Relaxed structures: P4132 Mo3Al2C(100) on Fm-3m Cu(111)

2 cells of Mo3Al2C(100) on 17 of Cu(111), with [010] along [2-31]; the film is strained by +3.1% and −3.0% in the plane and +0.1% along its normal. The learned potential PET-MAD placed the film on the substrate, for up to three pairs of terminations. DFT then relaxed up to 6 Å on each side of the interface, with the rest of the substrate held and the rest of the film rigid, and the same atoms of each slab alone.

The interface (28 Al, 14 C, 102 Cu and 42 Mo atoms), relaxed in r2SCAN+rVV10:
186
Lattice="-1.262 6.5574 0 -13.8817 -2.1858 0 0 0 36" pbc="T T F"
Cu -12.619 -1.462 6.542
Cu -10.095 -1.462 6.542
Cu -13.881 0.724 6.542
Cu -11.357 0.724 6.542
Cu -8.833 0.724 6.542
Cu -6.309 0.724 6.542
Cu -3.785 0.724 6.542
Cu -1.261 0.724 6.542
Cu -12.619 2.91 6.542
Cu -10.095 2.91 6.542
Cu -7.571 2.909 6.542
Cu -5.047 2.91 6.542
Cu -2.523 2.909 6.542
Cu -8.833 5.095 6.542
Cu -6.309 5.095 6.542
Cu -3.785 5.095 6.542
Cu -1.261 5.095 6.542
Cu -13.882 -0.734 8.569
Cu -11.358 -0.734 8.569
Cu -8.834 -0.734 8.569
Cu -6.31 -0.734 8.569
Cu -12.62 1.452 8.569
Cu -10.096 1.452 8.569
Cu -7.572 1.452 8.569
Cu -5.048 1.452 8.569
Cu -2.524 1.452 8.569
Cu -13.882 3.638 8.569
Cu -11.358 3.638 8.569
Cu -8.834 3.638 8.569
Cu -6.31 3.638 8.569
Cu -3.786 3.638 8.569
Cu -1.262 3.638 8.569
Cu -5.048 5.824 8.569
Cu -2.524 5.824 8.569
Cu -13.877 -2.184 10.602
Cu -12.615 0.002 10.602
Cu -10.091 0.002 10.602
Cu -7.567 0.002 10.602
Cu -5.043 0.002 10.602
Cu -2.519 0.002 10.602
Cu -13.877 2.188 10.602
Cu -11.353 2.188 10.602
Cu -8.829 2.188 10.602
Cu -6.305 2.188 10.602
Cu -3.781 2.188 10.602
Cu -1.257 2.188 10.602
Cu -12.615 4.374 10.602
Cu -10.091 4.374 10.602
Cu -7.567 4.374 10.602
Cu -5.043 4.374 10.602
Cu -2.519 4.374 10.602
Cu -12.614 -1.47 12.649
Cu -13.885 0.731 12.629
Cu -11.339 0.69 12.612
Cu -8.841 0.679 12.624
Cu -6.3 0.726 12.588
Cu -3.784 0.736 12.646
Cu -5.081 2.943 12.614
Cu -2.542 2.923 12.644
Cu -7.595 2.958 12.625
Cu -10.08 -1.492 12.696
Cu -1.27 0.737 12.65
Cu -12.613 2.917 12.676
Cu -10.076 2.904 12.736
Cu -8.842 5.077 12.742
Cu -6.306 5.137 12.655
Cu -3.785 5.132 12.662
Cu -1.268 5.119 12.667
Cu -7.563 1.476 14.487
Cu -12.531 1.373 14.604
Cu -5.055 1.516 14.622
Cu -1.272 3.633 14.644
Cu -3.859 3.675 14.633
Cu -11.366 -0.828 14.723
Cu -13.902 -0.749 14.664
Cu -6.327 -0.623 14.707
Cu -10.099 1.349 14.674
Cu -2.559 1.458 14.693
Cu -6.378 3.753 14.66
Cu -13.886 3.638 14.757
Cu -11.348 3.583 14.813
Cu -5.034 5.86 14.776
Cu -2.534 5.891 14.768
Cu -8.825 -0.805 14.859
Cu -8.859 3.521 15.195
Cu -8.593 1.076 16.535
Cu -13.677 1.984 16.514
Cu -6.473 2.266 16.506
Cu -2.604 4.34 16.583
Cu -12.815 -0.28 16.743
Cu -4.88 0.232 16.742
Cu -1.307 2.063 16.708
Cu -3.74 2.274 16.711
Cu -7.463 4.785 16.77
Cu -10.54 -0.16 16.91
Cu -10.644 2.401 16.885
Cu -5.103 4.371 16.859
Cu -12.526 4.08 16.997
Cu -1.24 6.355 17.039
Cu -2.49 -0.102 17.221
Cu -9.947 4.889 17.284
Cu -6.977 0.267 18.005
Mo -8.181 2.944 18.417
Al -12.224 1.261 18.498
Al -5.317 2.216 18.578
Mo -1.151 4.09 18.565
C -14.236 3.731 18.823
C -7.385 4.779 18.787
Mo -9.455 0.725 19.038
Al -3.846 4.404 19.014
Mo -2.478 1.854 19.063
Al -10.866 3.417 19.12
Mo -11.771 -1.311 19.378
Mo -4.757 -0.36 19.374
Mo -9.041 5.237 20.026
Mo -2.111 6.356 19.976
Al -13.935 0.144 20.139
Al -7.038 1.247 20.232
C -9.878 -0.703 20.401
C -2.914 0.406 20.416
Mo -6.54 3.875 20.646
Mo -13.475 2.827 20.69
Al -9.135 2.603 20.925
Al -2.181 3.684 20.958
Mo -11.369 0.835 21.111
Mo -4.424 1.862 21.11
Mo -11.338 4.303 21.728
Mo -4.384 5.396 21.717
Al -12.867 -1.365 21.865
Al -5.904 -0.308 21.876
Mo -8.779 0.167 22.204
Mo -1.821 1.253 22.205
C -12.165 2.393 22.316
C -5.229 3.488 22.272
Al -8.604 4.352 22.658
Al -1.666 5.46 22.655
Mo -13.783 1.047 22.776
Mo -6.814 2.124 22.791
Mo -3.427 3.315 23.44
Mo -10.356 2.236 23.453
Al -11.232 -0.415 23.568
Al -4.287 0.672 23.569
C -8.455 1.342 23.958
C -1.514 2.435 23.958
Mo -12.964 3.47 24
Mo -6.023 4.562 24
Al -10.458 4.794 24.36
Al -3.517 5.887 24.36
Mo -13.856 -1.177 24.499
Mo -6.915 -0.084 24.499
Mo -8.225 3.1 25.1
Mo -1.285 4.193 25.1
Al -12.361 1.106 25.282
Al -5.42 2.199 25.282
Mo -9.528 0.627 25.67
Mo -2.587 1.72 25.67
C -14.28 3.876 25.694
C -7.34 4.969 25.694
Al -10.916 2.994 26.085
Al -3.975 4.087 26.085
Mo -11.433 -1.337 26.224
Mo -4.492 -0.244 26.224
Mo -9.194 5.119 26.812
Mo -2.253 6.212 26.812
Al -13.937 0.1 26.942
Al -6.996 1.193 26.942
Mo -13.555 2.787 27.328
Mo -6.614 3.88 27.328
C -9.939 -0.621 27.489
C -2.998 0.472 27.489
Al -9.077 2.549 27.794
Al -2.136 3.642 27.794
Mo -11.339 0.968 27.938
Mo -4.398 2.061 27.938
Mo -11.285 4.022 28.48
Mo -4.345 5.115 28.48
Mo -8.585 0.132 28.746
Mo -1.645 1.225 28.746
Al -12.725 -1.283 28.839
Al -5.785 -0.19 28.839
C -12.328 2.413 29.113
C -5.388 3.506 29.113
Mo -13.828 1.194 29.414
Mo -6.887 2.287 29.414
Al -8.687 4.372 29.539
Al -1.746 5.465 29.539

The strained slab of P4132 Mo3Al2C(100) alone (28 Al, 14 C and 42 Mo atoms), relaxed in r2SCAN+rVV10:
84
Lattice="-1.262 6.5574 0 -13.8817 -2.1858 0 0 0 25.6" pbc="T T F"
Al -12.405 0.959 7.235
Al -5.464 2.052 7.235
Mo -8.119 2.815 7.314
Mo -1.178 3.908 7.314
C -14.327 3.498 7.635
C -7.386 4.591 7.635
Al -10.864 3.084 7.858
Al -3.924 4.176 7.858
C -9.782 -1.489 8.139
C -2.841 -0.396 8.139
Mo -9.753 0.598 8.072
Mo -2.812 1.69 8.072
Mo -11.821 -1.556 8.209
Mo -4.88 -0.463 8.209
Mo -9.099 5.051 8.806
Mo -2.158 6.144 8.806
Al -14.087 -0.04 8.953
Al -7.146 1.053 8.953
Mo -13.573 2.633 9.459
Mo -6.632 3.726 9.459
Mo -11.39 0.819 9.846
Mo -4.449 1.912 9.846
Al -9.133 2.506 9.785
Al -2.192 3.598 9.785
Mo -11.374 4.414 10.364
Mo -4.433 5.507 10.364
Al -12.873 -1.429 10.672
Al -5.932 -0.336 10.672
C -12.121 2.514 10.994
C -5.181 3.607 10.994
Mo -8.825 0.152 11.09
Mo -1.884 1.245 11.09
Al -8.647 4.322 11.444
Al -1.706 5.415 11.444
Mo -13.662 1.036 11.627
Mo -6.721 2.129 11.627
Mo -10.465 2.21 12.236
Mo -3.524 3.303 12.236
Al -11.244 -0.413 12.333
Al -4.303 0.68 12.333
C -8.465 1.359 12.734
C -1.524 2.452 12.734
Mo -12.974 3.487 12.776
Mo -6.034 4.58 12.776
Al -10.468 4.811 13.136
Al -3.527 5.904 13.136
Mo -13.866 -1.16 13.275
Mo -6.926 -0.067 13.275
Mo -8.236 3.117 13.876
Mo -1.295 4.21 13.876
Al -12.371 1.124 14.057
Al -5.43 2.217 14.057
Mo -9.538 0.645 14.446
Mo -2.597 1.738 14.446
C -14.291 3.894 14.47
C -7.35 4.987 14.47
Al -10.926 3.012 14.861
Al -3.985 4.105 14.861
Mo -11.443 -1.32 15
Mo -4.502 -0.227 15
Mo -9.204 5.137 15.588
Mo -2.263 6.229 15.588
Al -13.947 0.117 15.718
Al -7.007 1.21 15.718
Mo -13.565 2.805 16.104
Mo -6.624 3.898 16.104
C -9.949 -0.604 16.265
C -3.008 0.489 16.265
Al -9.087 2.566 16.57
Al -2.147 3.659 16.57
Mo -11.349 0.985 16.714
Mo -4.408 2.078 16.714
Mo -11.296 4.04 17.256
Mo -4.355 5.133 17.256
Mo -8.595 0.149 17.522
Mo -1.655 1.242 17.522
Al -12.736 -1.265 17.615
Al -5.795 -0.172 17.615
C -12.339 2.43 17.889
C -5.398 3.523 17.889
Mo -13.838 1.211 18.19
Mo -6.898 2.304 18.19
Al -8.697 4.389 18.315
Al -1.756 5.482 18.315

The interface (28 Al, 14 C, 102 Cu and 42 Mo atoms), relaxed in r2SCAN+rVV10:
186
Lattice="-1.262 6.5574 0 -13.8817 -2.1858 0 0 0 38.4" pbc="T T F"
Cu -12.619 -1.462 7.575
Cu -10.095 -1.462 7.575
Cu -13.881 0.724 7.575
Cu -11.357 0.724 7.575
Cu -8.833 0.724 7.575
Cu -6.309 0.724 7.575
Cu -3.785 0.724 7.575
Cu -1.261 0.724 7.575
Cu -12.619 2.91 7.575
Cu -10.095 2.91 7.575
Cu -7.571 2.909 7.575
Cu -5.047 2.91 7.575
Cu -2.523 2.909 7.575
Cu -8.833 5.095 7.575
Cu -6.309 5.095 7.575
Cu -3.785 5.095 7.575
Cu -1.261 5.095 7.575
Cu -13.882 -0.734 9.602
Cu -11.358 -0.734 9.602
Cu -8.834 -0.734 9.602
Cu -6.31 -0.734 9.602
Cu -12.62 1.452 9.602
Cu -10.096 1.452 9.602
Cu -7.572 1.452 9.602
Cu -5.048 1.452 9.602
Cu -2.524 1.452 9.602
Cu -13.882 3.638 9.602
Cu -11.358 3.638 9.602
Cu -8.834 3.638 9.602
Cu -6.31 3.638 9.602
Cu -3.786 3.638 9.602
Cu -1.262 3.638 9.602
Cu -5.048 5.824 9.602
Cu -2.524 5.824 9.602
Cu -13.877 -2.184 11.635
Cu -12.615 0.002 11.635
Cu -10.091 0.002 11.635
Cu -7.567 0.002 11.635
Cu -5.043 0.002 11.635
Cu -2.519 0.002 11.635
Cu -13.877 2.188 11.635
Cu -11.353 2.188 11.635
Cu -8.829 2.188 11.635
Cu -6.305 2.188 11.635
Cu -3.781 2.188 11.635
Cu -1.257 2.188 11.635
Cu -12.615 4.374 11.635
Cu -10.091 4.374 11.635
Cu -7.567 4.374 11.635
Cu -5.043 4.374 11.635
Cu -2.519 4.374 11.635
Cu -3.783 0.764 13.614
Cu -5.054 2.931 13.64
Cu -12.618 -1.443 13.706
Cu -10.086 -1.449 13.704
Cu -13.895 0.728 13.687
Cu -11.362 0.743 13.671
Cu -8.81 0.681 13.68
Cu -6.323 0.706 13.688
Cu -1.255 0.724 13.713
Cu -12.632 2.935 13.696
Cu -10.086 2.91 13.709
Cu -7.6 2.877 13.712
Cu -2.519 2.926 13.672
Cu -6.327 5.097 13.653
Cu -3.756 5.113 13.671
Cu -1.265 5.109 13.709
Cu -8.83 5.059 13.761
Cu -5.051 1.493 15.639
Cu -6.342 3.628 15.643
Cu -5.036 5.915 15.563
Cu -11.35 -0.686 15.747
Cu -10.006 1.386 15.663
Cu -12.679 1.461 15.69
Cu -2.56 1.465 15.702
Cu -11.338 3.649 15.714
Cu -3.789 3.665 15.687
Cu -6.278 -0.784 15.801
Cu -13.896 -0.731 15.784
Cu -7.559 1.381 15.8
Cu -13.95 3.666 15.766
Cu -1.301 3.666 15.76
Cu -8.789 -0.799 15.852
Cu -2.557 5.866 15.867
Cu -8.794 3.584 15.951
Cu -11.269 2.041 17.507
Cu -5.161 4.569 17.464
Cu -4.921 0.14 17.634
Cu -6.274 2.246 17.704
Cu -1.391 2.207 17.698
Cu -12.639 4.318 17.68
Cu -3.827 2.255 17.751
Cu -10.077 -0.151 17.901
Cu -12.614 0.031 17.851
Cu -13.946 2.223 17.87
Cu -2.606 4.375 17.87
Cu -7.367 -0.188 17.967
Cu -8.861 2.031 18.014
Cu -10.085 4.244 18.001
Cu -0.171 0.077 18.102
Cu -7.55 4.127 18.645
Cu -2.619 -0.392 19.044
C -8.674 0.287 19.328
C -1.536 1.214 19.39
Mo -11.929 2.761 19.69
Mo -4.862 3.713 19.691
Al -12.252 -1.564 19.824
Al -5.259 -0.522 19.835
Mo -14.129 0.555 19.994
Mo -7.164 1.686 20.041
Al -9.332 3.369 20.347
Al -2.307 4.476 20.377
Mo -10.203 0.789 20.513
Mo -3.192 1.864 20.478
C -12.33 1.314 20.982
C -5.374 2.376 21.045
Mo -7.77 -0.595 21.204
Mo -0.796 0.479 21.317
Al -11.472 4.639 21.42
Al -4.527 5.659 21.479
Mo -6.88 3.979 21.618
Mo -13.779 2.83 21.673
Mo -12.527 -0.238 22.289
Mo -5.518 0.751 22.261
Al -8.454 1.82 22.349
Al -1.5 2.89 22.367
Mo -11.226 2.178 22.745
Mo -4.29 3.245 22.767
C -14.595 4.389 22.881
C -7.729 5.476 22.855
Al -9.79 -0.161 23.18
Al -2.843 0.914 23.189
Mo -9.345 4.168 23.281
Mo -2.353 5.237 23.319
Mo -12.77 4.251 23.965
Mo -5.878 5.319 23.988
Al -13.702 1.594 24.106
Al -6.757 2.688 24.084
Mo -7.216 0.037 24.504
Mo -0.267 1.123 24.517
C -10.892 3.334 24.494
C -3.96 4.444 24.482
Al -11.635 0.266 24.895
Al -4.694 1.359 24.895
Mo -9.372 1.928 25.057
Mo -2.431 3.021 25.057
Mo -9.413 -1.426 25.648
Mo -2.472 -0.334 25.648
Al -14.837 3.126 25.815
Al -7.896 4.218 25.815
Mo -11.986 2.677 26.189
Mo -5.046 3.77 26.189
C -8.511 0.398 26.258
C -1.57 1.491 26.258
Al -12.128 -1.525 26.614
Al -5.187 -0.432 26.614
Mo -13.911 0.678 26.729
Mo -6.97 1.771 26.729
Mo -10.373 0.582 27.371
Mo -3.433 1.675 27.371
Al -9.443 3.189 27.535
Al -2.502 4.282 27.535
Mo -7.732 -0.694 27.932
Mo -0.791 0.399 27.932
C -12.317 1.449 27.907
C -5.377 2.542 27.907
Al -11.498 4.62 28.285
Al -4.557 5.712 28.285
Mo -13.783 2.948 28.441
Mo -6.842 4.041 28.441
Mo -12.585 -0.364 29.051
Mo -5.644 0.729 29.051
Al -8.347 1.701 29.419
Mo -11.132 2.215 29.405
Al -1.406 2.794 29.419
Mo -4.191 3.308 29.405
C -13.492 -2.111 29.773
C -6.552 -1.018 29.773
Mo -9.366 4.294 30.026
Mo -2.425 5.387 30.026
Al -10.085 -0.208 30.217
Al -3.144 0.884 30.217
Mo -12.836 4.017 30.548
Mo -5.895 5.11 30.548
Al -13.245 1.479 30.929
Al -6.304 2.572 30.929

The strained slab of P4132 Mo3Al2C(100) alone (28 Al, 14 C and 42 Mo atoms), relaxed in r2SCAN+rVV10:
84
Lattice="-1.262 6.5574 0 -13.8817 -2.1858 0 0 0 25.6" pbc="T T F"
Mo -11.862 2.771 7.158
Mo -4.921 3.864 7.158
Al -12.31 -1.711 7.262
Al -5.369 -0.618 7.262
Mo -13.626 0.569 7.438
Mo -6.685 1.662 7.438
C -8.591 1.102 7.635
C -1.65 2.195 7.635
Al -9.274 3.199 7.846
Al -2.333 4.292 7.846
Mo -10.45 0.623 8.017
Mo -3.509 1.716 8.017
C -12.297 1.503 8.628
C -5.356 2.596 8.628
Mo -7.814 -0.601 8.716
Mo -0.873 0.492 8.716
Al -11.444 4.6 8.882
Al -4.503 5.693 8.882
Mo -13.823 2.849 9.156
Mo -6.882 3.942 9.156
Mo -12.548 -0.274 9.778
Mo -5.608 0.82 9.778
Al -8.414 1.744 9.841
Al -1.473 2.837 9.841
Mo -11.201 2.177 10.257
Mo -4.26 3.27 10.257
C -14.676 4.387 10.322
C -7.735 5.48 10.322
Al -9.824 -0.204 10.671
Al -2.884 0.888 10.671
Mo -9.334 4.127 10.757
Mo -2.394 5.22 10.757
Mo -12.801 4.238 11.417
Mo -5.86 5.331 11.417
Al -13.712 1.59 11.596
Al -6.772 2.683 11.596
Mo -7.233 0.023 11.996
Mo -0.292 1.116 11.996
C -10.904 3.361 11.991
C -3.963 4.454 11.991
Al -11.648 0.261 12.383
Al -4.707 1.354 12.383
Mo -9.385 1.923 12.545
Mo -2.444 3.016 12.545
Mo -9.427 -1.431 13.136
Mo -2.486 -0.338 13.136
Al -14.85 3.121 13.303
Al -7.909 4.213 13.303
C -8.525 0.393 13.746
C -1.584 1.486 13.746
Mo -12 2.672 13.677
Mo -5.059 3.765 13.677
Al -12.142 -1.53 14.102
Al -5.201 -0.437 14.102
Mo -13.924 0.673 14.217
Mo -6.983 1.766 14.217
Mo -10.387 0.577 14.859
Mo -3.446 1.67 14.859
Al -9.456 3.184 15.023
Al -2.515 4.277 15.023
Mo -7.745 -0.699 15.42
Mo -0.804 0.394 15.42
C -12.331 1.444 15.395
C -5.39 2.537 15.395
Al -11.511 4.615 15.773
Al -4.571 5.707 15.773
Mo -13.797 2.943 15.93
Mo -6.856 4.036 15.93
Mo -12.598 -0.369 16.539
Mo -5.658 0.724 16.539
Al -8.36 1.696 16.907
Mo -11.146 2.21 16.893
Al -1.419 2.789 16.907
Mo -4.205 3.303 16.893
C -13.506 -2.115 17.262
C -6.565 -1.022 17.262
Mo -9.379 4.289 17.514
Mo -2.438 5.382 17.514
Al -10.098 -0.213 17.705
Al -3.157 0.88 17.705
Mo -12.85 4.012 18.036
Mo -5.909 5.105 18.036
Al -13.259 1.474 18.417
Al -6.318 2.567 18.417

The interface (28 Al, 14 C, 102 Cu and 42 Mo atoms), relaxed in r2SCAN+rVV10:
186
Lattice="-1.262 6.5574 0 -13.8817 -2.1858 0 0 0 38.4" pbc="T T F"
Cu -12.619 -1.462 7.666
Cu -10.095 -1.462 7.666
Cu -13.881 0.724 7.666
Cu -11.357 0.724 7.666
Cu -8.833 0.724 7.666
Cu -6.309 0.724 7.666
Cu -3.785 0.724 7.666
Cu -1.261 0.724 7.666
Cu -12.619 2.91 7.666
Cu -10.095 2.91 7.666
Cu -7.571 2.909 7.666
Cu -5.047 2.91 7.666
Cu -2.523 2.909 7.666
Cu -8.833 5.095 7.666
Cu -6.309 5.095 7.666
Cu -3.785 5.095 7.666
Cu -1.261 5.095 7.666
Cu -13.882 -0.734 9.694
Cu -11.358 -0.734 9.694
Cu -8.834 -0.734 9.694
Cu -6.31 -0.734 9.694
Cu -12.62 1.452 9.694
Cu -10.096 1.452 9.694
Cu -7.572 1.452 9.694
Cu -5.048 1.452 9.694
Cu -2.524 1.452 9.694
Cu -13.882 3.638 9.694
Cu -11.358 3.638 9.694
Cu -8.834 3.638 9.694
Cu -6.31 3.638 9.694
Cu -3.786 3.638 9.694
Cu -1.262 3.638 9.694
Cu -5.048 5.824 9.694
Cu -2.524 5.824 9.694
Cu -13.877 -2.184 11.726
Cu -12.615 0.002 11.726
Cu -10.091 0.002 11.726
Cu -7.567 0.002 11.726
Cu -5.043 0.002 11.726
Cu -2.519 0.002 11.726
Cu -13.877 2.188 11.726
Cu -11.353 2.188 11.726
Cu -8.829 2.188 11.726
Cu -6.305 2.188 11.726
Cu -3.781 2.188 11.726
Cu -1.257 2.188 11.726
Cu -12.615 4.374 11.726
Cu -10.091 4.374 11.726
Cu -7.567 4.374 11.726
Cu -5.043 4.374 11.726
Cu -2.519 4.374 11.726
Cu -12.624 -1.486 13.731
Cu -11.343 0.7 13.745
Cu -8.827 0.712 13.75
Cu -10.061 -1.498 13.78
Cu -13.87 0.716 13.806
Cu -6.32 0.74 13.751
Cu -3.765 0.716 13.78
Cu -1.243 0.712 13.788
Cu -12.58 2.888 13.8
Cu -10.077 2.932 13.778
Cu -7.551 2.945 13.761
Cu -5.05 2.941 13.777
Cu -2.536 2.909 13.782
Cu -8.81 5.128 13.779
Cu -6.295 5.144 13.847
Cu -3.798 5.117 13.844
Cu -1.28 5.076 13.776
Cu -11.358 -0.842 15.707
Cu -5.07 1.43 15.709
Cu -10.066 1.47 15.725
Cu -13.867 3.58 15.742
Cu -12.497 1.345 15.839
Cu -2.468 1.407 15.795
Cu -7.621 1.502 15.761
Cu -1.27 3.587 15.832
Cu -8.805 3.724 15.785
Cu -13.815 -0.792 15.86
Cu -8.849 -0.756 15.868
Cu -6.337 -0.649 15.917
Cu -3.796 3.647 15.866
Cu -6.309 3.727 15.859
Cu -2.531 5.793 15.917
Cu -11.289 3.559 16.038
Cu -5.03 5.874 16.115
Cu -10.396 0.096 17.626
Cu -13.743 2.117 17.645
Cu -3.853 1.946 17.659
Cu -6.319 2.155 17.675
Cu -9.078 2.445 17.773
Cu -12.713 4.421 17.81
Cu -7.768 0.206 17.916
Cu -1.163 2.004 17.871
Cu -15.108 4.202 17.901
Cu -2.486 4.262 18.026
Cu -7.698 4.476 17.988
Cu -4.999 4.169 18.058
Cu -5.183 -0.046 18.192
Cu -10.291 4.627 18.379
Cu -11.46 2.258 18.539
Cu -2.616 -0.173 18.611
Cu -12.591 -0.12 18.761
Al -9.561 0.979 19.609
Al -2.763 2.289 19.649
Mo -14.426 1.579 19.9
Mo -7.396 2.609 19.868
Al -12.719 3.729 20.126
Al -5.842 4.923 20.173
Mo -7.287 -0.745 20.288
Mo -0.45 0.455 20.305
C -13.29 -0.046 20.736
Mo -9.779 3.436 20.788
C -6.453 1.031 20.863
Mo -2.905 4.648 20.871
Al -3.172 0.353 21.221
Mo -5.006 2.5 21.248
Al -10.073 -0.84 21.253
Mo -11.874 1.364 21.257
Mo -8.255 1.293 22.034
Mo -1.256 2.472 21.999
Al -14.319 3.02 22.077
Al -7.364 4.036 22.093
C -10.193 2.193 22.403
C -3.25 3.29 22.375
Mo -12.648 -0.938 22.628
Mo -5.696 0.118 22.602
Al -8.181 -1.26 22.893
Al -1.276 -0.106 22.893
Mo -11.718 3.597 22.978
Mo -4.79 4.675 23.001
Mo -10.454 0.537 23.693
Mo -3.525 1.667 23.679
Al -13.208 1.411 23.794
Al -6.263 2.473 23.818
Mo -2.167 4.059 24.12
C -11.276 -1.364 24.202
C -4.324 -0.258 24.2
Mo -9.109 2.932 24.152
Al -7.696 0.546 24.628
Al -0.757 1.675 24.624
Mo -14.097 3.805 24.725
Mo -7.139 4.889 24.734
Mo -10.766 4.983 25.412
Mo -3.825 6.076 25.412
Al -11.614 2.371 25.524
Al -4.674 3.464 25.524
Mo -12.059 -0.298 25.933
Mo -5.119 0.795 25.933
C -8.83 4.133 25.884
C -1.889 5.226 25.884
Al -9.564 1.029 26.294
Al -2.623 2.122 26.294
Mo -14.245 1.599 26.431
Mo -7.305 2.692 26.431
Mo -7.357 -0.683 27.029
Mo -0.416 0.41 27.029
Al -12.724 3.893 27.225
Al -5.784 4.986 27.225
C -13.385 0.073 27.58
C -6.444 1.166 27.58
Mo -9.897 3.422 27.608
Mo -2.957 4.515 27.608
Al -9.968 -0.77 28.049
Al -3.027 0.323 28.049
Mo -11.873 1.459 28.164
Mo -4.932 2.552 28.164
Mo -8.196 1.37 28.857
Mo -1.255 2.463 28.857
Al -14.298 2.899 28.945
Al -7.357 3.992 28.945
Mo -12.56 -1.037 29.155
Mo -5.619 0.056 29.155
C -10.237 2.177 29.265
C -3.297 3.27 29.265
Al -8.11 -1.11 29.848
Al -1.169 -0.017 29.848
Mo -11.735 3.733 29.913
Mo -4.794 4.826 29.913
Mo -10.567 0.435 30.388
Mo -3.626 1.528 30.388
Mo -9.038 2.938 30.642
Mo -2.097 4.031 30.642
Al -13.238 1.24 30.694
Al -6.297 2.333 30.694
C -11.339 -1.332 30.844
C -4.398 -0.239 30.844

The strained slab of P4132 Mo3Al2C(100) alone (28 Al, 14 C and 42 Mo atoms), relaxed in r2SCAN+rVV10:
84
Lattice="-1.262 6.5574 0 -13.8817 -2.1858 0 0 0 25.6" pbc="T T F"
Al -9.691 1.25 7.112
Al -2.75 2.342 7.112
Mo -14.455 1.555 7.49
Mo -7.515 2.648 7.49
Al -12.624 3.652 7.83
Al -5.683 4.745 7.83
Mo -7.241 -0.756 7.974
Mo -0.301 0.337 7.974
C -13.285 -0.066 8.205
C -6.344 1.027 8.205
Mo -9.749 3.492 8.573
Mo -2.809 4.585 8.573
Al -10.023 -0.769 8.697
Al -3.083 0.324 8.697
Mo -11.951 1.327 8.97
Mo -5.01 2.42 8.97
Mo -8.041 1.385 9.575
Mo -1.1 2.477 9.575
Al -14.257 2.924 9.733
Al -7.316 4.017 9.733
C -10.129 2.08 9.96
C -3.189 3.173 9.96
Mo -12.54 -1.031 10.078
Mo -5.599 0.062 10.078
Al -8.171 -1.222 10.48
Al -1.23 -0.129 10.48
Mo -11.698 3.564 10.627
Mo -4.758 4.657 10.627
Mo -10.347 0.484 11.261
Mo -3.406 1.577 11.261
Al -13.152 1.353 11.429
Al -6.212 2.446 11.429
Mo -9.068 2.936 11.724
Mo -2.127 4.029 11.724
C -11.255 -1.371 11.786
C -4.314 -0.278 11.786
Al -7.648 0.539 12.226
Al -0.707 1.632 12.226
Mo -14.033 3.789 12.337
Mo -7.092 4.882 12.337
Mo -10.716 4.963 13.011
Mo -3.775 6.056 13.011
Al -11.564 2.351 13.123
Al -4.623 3.444 13.123
Mo -12.009 -0.318 13.532
Mo -5.068 0.775 13.532
C -8.779 4.114 13.482
C -1.838 5.206 13.482
Al -9.514 1.009 13.893
Al -2.573 2.102 13.893
Mo -14.195 1.579 14.03
Mo -7.254 2.672 14.03
Mo -7.307 -0.703 14.627
Mo -0.366 0.39 14.627
Al -12.674 3.873 14.824
Al -5.733 4.966 14.824
C -13.334 0.053 15.178
C -6.393 1.146 15.178
Mo -9.847 3.402 15.207
Mo -2.906 4.495 15.207
Al -9.918 -0.79 15.648
Al -2.977 0.303 15.648
Mo -11.823 1.439 15.763
Mo -4.882 2.532 15.763
Mo -8.145 1.35 16.455
Mo -1.205 2.443 16.455
Al -14.248 2.879 16.543
Al -7.307 3.972 16.543
Mo -12.51 -1.057 16.753
Mo -5.569 0.036 16.753
C -10.187 2.157 16.864
C -3.246 3.25 16.864
Al -8.06 -1.13 17.446
Al -1.119 -0.037 17.446
Mo -11.684 3.713 17.511
Mo -4.743 4.806 17.511
Mo -10.516 0.415 17.987
Mo -3.575 1.508 17.987
Mo -8.987 2.918 18.24
Mo -2.046 4.011 18.24
Al -13.187 1.22 18.293
Al -6.246 2.313 18.293
C -11.289 -1.352 18.442
C -4.348 -0.259 18.442
